Relaxed structures from a DFT study of iPrOH adsorbed on bare NiAl(110)

They can include metastable forms and reference structures, such as a clean host or a free molecule. Learned potentials proposed many of the starting structures, and made any amorphous part.

A slab (Al32C3H8Ni32O), relaxed in r2SCAN+rVV10 with the first 32 atoms held:
76
Lattice="11.4299 0 0 -5.7149 8.0822 0 0 0 27" pbc="T T F"
Al 1.429 0 5
Al 4.286 0 5
Al 7.144 0 5
Al 10.001 0 5
Ni 0 2.021 5
Ni 2.857 2.021 5
Ni 5.715 2.021 5
Ni 8.572 2.021 5
Al -1.429 4.041 5
Al 1.429 4.041 5
Al 4.286 4.041 5
Al 7.144 4.041 5
Ni -2.857 6.062 5
Ni 0 6.062 5
Ni 2.857 6.062 5
Ni 5.715 6.062 5
Ni 0 0 7.021
Ni 2.857 0 7.021
Ni 5.715 0 7.021
Ni 8.572 0 7.021
Al -1.429 2.021 7.021
Al 1.429 2.021 7.021
Al 4.286 2.021 7.021
Al 7.144 2.021 7.021
Ni -2.857 4.041 7.021
Ni 0 4.041 7.021
Ni 2.857 4.041 7.021
Ni 5.715 4.041 7.021
Al -4.286 6.062 7.021
Al -1.429 6.062 7.021
Al 1.429 6.062 7.021
Al 4.286 6.062 7.021
Al 4.29 0.002 9.033
Al 9.998 0.003 9.034
Ni 0.016 2.021 9.044
Ni 2.838 2.022 9.043
Ni 5.718 2.021 9.007
Ni 8.572 2.02 9.01
Al -1.433 4.04 9.032
Al 1.429 4.045 9.041
Al 4.29 4.039 9.032
Al 7.145 4.043 9.042
Ni -2.855 6.061 9.011
Ni -0.002 6.064 9.011
Ni 2.859 6.065 9.008
Ni 5.713 6.06 9.009
Al -4.287 8.078 9.041
Al 1.428 8.081 9.043
Ni -2.858 4.044 10.945
Ni -0.01 4.045 10.926
Ni 2.868 4.045 10.928
Ni 5.716 4.044 10.947
Ni -2.85 8.08 10.932
Ni 0 8.077 10.946
Ni 2.858 8.078 10.947
Ni 5.707 8.077 10.93
Al 4.303 2.019 11.106
Al 7.144 2.02 11.133
Al 9.987 2.021 11.123
Al -4.285 6.067 11.136
Al -1.429 6.061 11.14
Al 1.428 6.052 11.142
Al 4.285 6.061 11.137
Al 1.425 2.012 11.298
O 1.414 2.171 13.26
H 1.507 3.095 13.535
H 2.498 0.486 13.612
C 2.005 1.236 14.24
H 0.169 0.132 14.341
H 3.8 2.414 14.44
C 0.877 0.607 15.021
C 3.023 1.977 15.07
H 0.348 1.356 15.614
H 2.548 2.773 15.653
H -4.439 7.929 15.695
H 3.498 1.289 15.771

A slab (Al32C3H8Ni32O), relaxed in r2SCAN+rVV10 with the first 32 atoms held:
76
Lattice="11.4299 0 0 -5.7149 8.0822 0 0 0 27" pbc="T T F"
Al 1.429 0 5
Al 4.286 0 5
Al 7.144 0 5
Al 10.001 0 5
Ni 0 2.021 5
Ni 2.857 2.021 5
Ni 5.715 2.021 5
Ni 8.572 2.021 5
Al -1.429 4.041 5
Al 1.429 4.041 5
Al 4.286 4.041 5
Al 7.144 4.041 5
Ni -2.857 6.062 5
Ni 0 6.062 5
Ni 2.857 6.062 5
Ni 5.715 6.062 5
Ni 0 0 7.021
Ni 2.857 0 7.021
Ni 5.715 0 7.021
Ni 8.572 0 7.021
Al -1.429 2.021 7.021
Al 1.429 2.021 7.021
Al 4.286 2.021 7.021
Al 7.144 2.021 7.021
Ni -2.857 4.041 7.021
Ni 0 4.041 7.021
Ni 2.857 4.041 7.021
Ni 5.715 4.041 7.021
Al -4.286 6.062 7.021
Al -1.429 6.062 7.021
Al 1.429 6.062 7.021
Al 4.286 6.062 7.021
Al 4.287 0.002 9.043
Al 10 0.005 9.041
Ni 0.001 2.022 9.008
Ni 2.857 2.019 9.009
Ni 5.717 2.019 9.01
Ni 8.569 2.023 9.012
Al -1.429 4.04 9.042
Al 1.424 4.044 9.033
Al 4.286 4.038 9.042
Al 7.148 4.044 9.032
Ni -2.854 6.063 9.008
Ni -0.001 6.063 9.01
Ni 2.873 6.062 9.044
Ni 5.696 6.061 9.044
Al -4.283 8.08 9.034
Al 1.426 8.081 9.034
Ni 0.006 0.004 10.932
Ni 2.859 0.006 10.947
Ni 5.715 0.005 10.946
Ni 8.565 0.005 10.932
Ni -2.857 4.039 10.946
Ni -0.001 4.039 10.946
Ni 2.847 4.038 10.926
Ni 5.726 4.039 10.928
Al 1.428 2.022 11.135
Al 4.289 2.032 11.142
Al 7.142 2.023 11.14
Al 10 2.017 11.135
Al -4.27 6.062 11.107
Al -1.428 6.064 11.133
Al 1.414 6.064 11.123
Al 4.277 6.072 11.3
O 4.301 5.88 13.27
H 4.625 4.987 13.469
H 5.402 7.583 13.592
H 3.022 8.002 14.103
C 4.845 6.878 14.22
H 6.601 5.697 14.641
C 3.671 7.568 14.867
C 5.778 6.177 15.176
H 9.744 0.29 15.513
H 3.088 6.866 15.465
H 5.244 5.425 15.763
H 6.205 6.903 15.869

A slab (Al32C3H8Ni32O), relaxed in r2SCAN+rVV10 with the first 32 atoms held:
76
Lattice="11.4299 0 0 -5.7149 8.0822 0 0 0 27" pbc="T T F"
Al 1.429 0 5
Al 4.286 0 5
Al 7.144 0 5
Al 10.001 0 5
Ni 0 2.021 5
Ni 2.857 2.021 5
Ni 5.715 2.021 5
Ni 8.572 2.021 5
Al -1.429 4.041 5
Al 1.429 4.041 5
Al 4.286 4.041 5
Al 7.144 4.041 5
Ni -2.857 6.062 5
Ni 0 6.062 5
Ni 2.857 6.062 5
Ni 5.715 6.062 5
Ni 0 0 7.021
Ni 2.857 0 7.021
Ni 5.715 0 7.021
Ni 8.572 0 7.021
Al -1.429 2.021 7.021
Al 1.429 2.021 7.021
Al 4.286 2.021 7.021
Al 7.144 2.021 7.021
Ni -2.857 4.041 7.021
Ni 0 4.041 7.021
Ni 2.857 4.041 7.021
Ni 5.715 4.041 7.021
Al -4.286 6.062 7.021
Al -1.429 6.062 7.021
Al 1.429 6.062 7.021
Al 4.286 6.062 7.021
Al 1.425 0.003 9.034
Al 7.147 0.003 9.034
Ni -0.004 2.02 9.007
Ni 2.876 2.022 9.043
Ni 5.7 2.022 9.044
Ni 8.573 2.021 9.01
Al -1.428 4.043 9.042
Al 1.425 4.04 9.032
Al 4.285 4.046 9.041
Al 7.149 4.04 9.032
Ni -2.859 6.062 9.009
Ni 0.003 6.06 9.011
Ni 2.855 6.065 9.01
Ni 5.716 6.064 9.009
Al -1.428 8.078 9.041
Al 4.285 8.081 9.043
Ni -2.856 4.044 10.946
Ni 0 4.045 10.946
Ni 2.845 4.045 10.927
Ni 5.725 4.046 10.925
Ni -2.864 8.08 10.932
Ni 0.008 8.078 10.931
Ni 2.857 8.079 10.946
Ni 5.714 8.077 10.947
Al -1.429 2.02 11.133
Al 1.411 2.021 11.105
Al 7.158 2.02 11.123
Al -4.286 6.061 11.135
Al -1.427 6.068 11.136
Al 1.429 6.061 11.141
Al 4.284 6.052 11.141
Al 4.292 2.013 11.296
O 4.297 2.185 13.26
H 4.131 3.108 13.508
H 3.195 0.502 13.595
C 3.699 1.241 14.229
H 5.527 0.121 14.303
H 1.912 2.427 14.456
C 4.825 0.592 14.994
C 2.693 1.982 15.075
H 5.364 1.327 15.595
H 3.179 2.769 15.659
H -1.291 7.905 15.657
H 2.223 1.29 15.776

A slab (Al32C3H8Ni32O), relaxed in r2SCAN+rVV10 with the first 32 atoms held:
76
Lattice="11.4299 0 0 -5.7149 8.0822 0 0 0 27" pbc="T T F"
Al 1.429 0 5
Al 4.286 0 5
Al 7.144 0 5
Al 10.001 0 5
Ni 0 2.021 5
Ni 2.857 2.021 5
Ni 5.715 2.021 5
Ni 8.572 2.021 5
Al -1.429 4.041 5
Al 1.429 4.041 5
Al 4.286 4.041 5
Al 7.144 4.041 5
Ni -2.857 6.062 5
Ni 0 6.062 5
Ni 2.857 6.062 5
Ni 5.715 6.062 5
Ni 0 0 7.021
Ni 2.857 0 7.021
Ni 5.715 0 7.021
Ni 8.572 0 7.021
Al -1.429 2.021 7.021
Al 1.429 2.021 7.021
Al 4.286 2.021 7.021
Al 7.144 2.021 7.021
Ni -2.857 4.041 7.021
Ni 0 4.041 7.021
Ni 2.857 4.041 7.021
Ni 5.715 4.041 7.021
Al -4.286 6.062 7.021
Al -1.429 6.062 7.021
Al 1.429 6.062 7.021
Al 4.286 6.062 7.021
Al 4.287 0.002 9.043
Al 10.001 0.004 9.041
Ni 0.002 2.023 9.008
Ni 2.856 2.017 9.008
Ni 5.717 2.02 9.012
Ni 8.57 2.021 9.012
Al -1.429 4.04 9.042
Al 1.424 4.044 9.031
Al 4.286 4.037 9.041
Al 7.149 4.043 9.032
Ni -2.856 6.062 9.01
Ni -0.003 6.063 9.008
Ni 2.875 6.061 9.045
Ni 5.698 6.061 9.043
Al -4.283 8.08 9.033
Al 1.425 8.08 9.034
Ni 0.008 0.003 10.93
Ni 2.857 0.004 10.947
Ni 5.715 0.005 10.946
Ni 8.567 0.002 10.933
Ni -2.856 4.038 10.945
Ni 0 4.039 10.946
Ni 2.843 4.035 10.924
Ni 5.726 4.037 10.926
Al 1.428 2.02 11.135
Al 4.288 2.03 11.141
Al 7.144 2.021 11.14
Al 10.001 2.015 11.134
Al -4.272 6.059 11.118
Al -1.429 6.063 11.133
Al 1.411 6.065 11.113
Al 4.286 6.066 11.293
O 4.263 5.915 13.247
H 4.584 5.074 13.603
H 3.509 7.719 13.705
H 5.926 7.724 14.218
C 3.941 6.9 14.288
H 2.021 5.999 14.66
C 5.221 7.342 14.958
C 2.908 6.306 15.216
H 5.688 6.511 15.493
H 10.723 0.05 15.68
H 3.31 5.439 15.746
H 2.611 7.047 15.96

A slab (Al32C3H8Ni32O), relaxed in rev-vdW-DF2 with the first 32 atoms held:
76
Lattice="11.5225 0 0 -5.7612 8.1476 0 0 0 27.2187" pbc="T T F"
Al 1.441 0 5.04
Al 4.321 0 5.04
Al 7.202 0 5.04
Al 10.082 0 5.04
Ni 0 2.037 5.04
Ni 2.88 2.037 5.04
Ni 5.761 2.037 5.04
Ni 8.641 2.037 5.04
Al -1.441 4.074 5.04
Al 1.441 4.074 5.04
Al 4.321 4.074 5.04
Al 7.202 4.074 5.04
Ni -2.88 6.111 5.04
Ni 0 6.111 5.04
Ni 2.88 6.111 5.04
Ni 5.761 6.111 5.04
Ni 0 0 7.078
Ni 2.88 0 7.078
Ni 5.761 0 7.078
Ni 8.641 0 7.078
Al -1.441 2.037 7.078
Al 1.441 2.037 7.078
Al 4.321 2.037 7.078
Al 7.202 2.037 7.078
Ni -2.88 4.074 7.078
Ni 0 4.074 7.078
Ni 2.88 4.074 7.078
Ni 5.761 4.074 7.078
Al -4.321 6.111 7.078
Al -1.441 6.111 7.078
Al 1.441 6.111 7.078
Al 4.321 6.111 7.078
Al 4.322 0.003 9.118
Al 7.198 0 9.11
Al 10.08 0.004 9.116
Ni 0.001 2.037 9.077
Ni 2.881 2.037 9.079
Ni 5.763 2.037 9.079
Ni 8.639 2.038 9.082
Al -1.441 4.074 9.118
Al 1.435 4.077 9.108
Al 4.321 4.073 9.117
Al 7.207 4.077 9.107
Ni -2.876 6.112 9.078
Ni -0.001 6.112 9.08
Ni 2.892 6.111 9.109
Ni 5.744 6.111 9.111
Al -4.316 8.146 9.11
Ni 0.005 0.005 11.022
Ni 2.884 0.007 11.041
Ni 5.761 0.005 11.039
Ni 8.636 0.006 11.026
Ni -2.878 4.073 11.04
Ni -0.001 4.073 11.04
Ni 2.87 4.071 11.018
Ni 5.772 4.072 11.022
Al 1.439 2.038 11.234
Al 4.325 2.049 11.243
Al 7.199 2.041 11.238
Al 10.082 2.034 11.234
Al -4.307 6.112 11.204
Al -1.439 6.114 11.235
Al 1.428 6.114 11.225
Al 4.306 6.125 11.393
O 4.377 5.883 13.398
H 4.86 5.031 13.496
H 5.566 7.56 13.715
H 3.16 8.123 14.009
C 4.916 6.909 14.332
C 3.732 7.696 14.847
H 6.573 5.657 14.963
C 5.731 6.215 15.402
H 3.062 7.053 15.439
H 9.846 0.376 15.48
H 5.105 5.524 15.987
H 6.149 6.964 16.09

A slab (Al32C3H8Ni32O), relaxed in vdW-DF2 with the first 32 atoms held:
76
Lattice="11.7522 0 0 -5.8761 8.3101 0 0 0 27.7614" pbc="T T F"
Al 1.469 0 5.141
Al 4.407 0 5.141
Al 7.346 0 5.141
Al 10.283 0 5.141
Ni 0 2.078 5.141
Ni 2.938 2.078 5.141
Ni 5.876 2.078 5.141
Ni 8.814 2.078 5.141
Al -1.469 4.155 5.141
Al 1.469 4.155 5.141
Al 4.407 4.155 5.141
Al 7.346 4.155 5.141
Ni -2.938 6.233 5.141
Ni 0 6.233 5.141
Ni 2.938 6.233 5.141
Ni 5.876 6.233 5.141
Ni 0 0 7.219
Ni 2.938 0 7.219
Ni 5.876 0 7.219
Ni 8.814 0 7.219
Al -1.469 2.078 7.219
Al 1.469 2.078 7.219
Al 4.407 2.078 7.219
Al 7.346 2.078 7.219
Ni -2.938 4.155 7.219
Ni 0 4.155 7.219
Ni 2.938 4.155 7.219
Ni 5.876 4.155 7.219
Al -4.407 6.233 7.219
Al -1.469 6.233 7.219
Al 1.469 6.233 7.219
Al 4.407 6.233 7.219
Ni 0.001 2.078 9.249
Ni -2.936 6.234 9.248
Al 1.473 -0.001 9.305
Al 4.408 0.001 9.313
Al 7.342 0 9.304
Al 10.282 0.003 9.305
Ni 2.938 2.078 9.251
Ni 5.877 2.076 9.25
Ni 8.813 2.079 9.251
Al -1.469 4.155 9.312
Al 1.466 4.157 9.306
Al 4.408 4.154 9.306
Al 7.349 4.156 9.303
Ni 0.001 6.233 9.251
Ni 2.949 6.233 9.273
Ni 5.863 6.233 9.271
Ni 2.94 0.006 11.282
Ni 5.878 0.003 11.28
Ni 8.817 0.004 11.261
Ni 11.746 0.001 11.263
Ni -2.938 4.154 11.28
Ni -0.001 4.154 11.281
Ni 2.945 4.156 11.263
Ni 5.875 4.154 11.261
Al -4.396 6.234 11.431
Al 1.463 6.234 11.449
Al 1.469 2.079 11.464
Al 4.409 2.085 11.475
Al 7.346 2.079 11.468
Al 10.282 2.075 11.469
Al -1.469 6.234 11.468
Al 4.406 6.242 11.668
O 4.375 6.114 13.713
H 4.341 5.194 14.037
H 5.395 7.841 14.131
C 4.965 7.048 14.746
H 6.837 5.951 14.844
H 3.076 8.077 14.972
C 6.06 6.317 15.518
C 3.827 7.598 15.602
H 5.649 5.471 16.078
H 3.348 6.801 16.178
H 6.522 7.001 16.234
H 10.096 0.031 16.302
